Relaxed crystal structures

Gd2SiO4Te (Pbcm), relaxed in r2SCAN:
{"group": "Pbcm", "cell": {"a": 6.19, "b": 7.077, "c": 11.109}, "sites": [["Gd", "4c", 0.111, 0.25, 0], ["Gd", "4d", 0.3887, 0.5347, 0.25], ["Si", "4c", 0.6126, 0.25, 0], ["O", "8e", 0.2296, 0.5737, 0.0342], ["O", "8e", 0.4481, 0.2342, 0.6164], ["Te", "4d", 0.0946, 0.9116, 0.25]]}

NaSr2GdTe4 (I4/mmm), relaxed in HSE06:
{"group": "I4/mmm", "cell": {"a": 6.512, "c": 13.317}, "sites": [["Gd", "2a", 0, 0, 0], ["Na", "2b", 0, 0, 0.5], ["Sr", "4d", 0, 0.5, 0.25], ["Te", "4c", 0, 0.5, 0], ["Te", "4e", 0, 0, 0.2302]]}

Sr2GdInTe4 (I4/mmm), relaxed in r2SCAN:
{"group": "I4/mmm", "cell": {"a": 6.565, "c": 13.32}, "sites": [["Gd", "2a", 0, 0, 0], ["In", "2b", 0, 0, 0.5], ["Sr", "4d", 0, 0.5, 0.25], ["Te", "4c", 0, 0.5, 0], ["Te", "4e", 0, 0, 0.2323]]}

NaSr2GdTe4 (Cmmm), relaxed in r2SCAN:
{"group": "Cmmm", "cell": {"a": 9.368, "b": 13.141, "c": 4.607}, "sites": [["Gd", "2a", 0, 0, 0], ["Na", "2b", 0.5, 0, 0], ["Sr", "4f", 0.25, 0.25, 0.5], ["Te", "4h", 0.2329, 0, 0.5], ["Te", "4i", 0, 0.2406, 0]]}

NaSr2GdTe4 (R-3m), relaxed in r2SCAN:
{"group": "R-3m", "cell": {"a": 4.666, "c": 45.567}, "sites": [["Gd", "3a", 0, 0, 0], ["Na", "3b", 0, 0, 0.5], ["Sr", "6c", 0, 0, 0.244], ["Te", "6c", 0, 0, 0.1248], ["Te", "6c", 0, 0, 0.37]]}
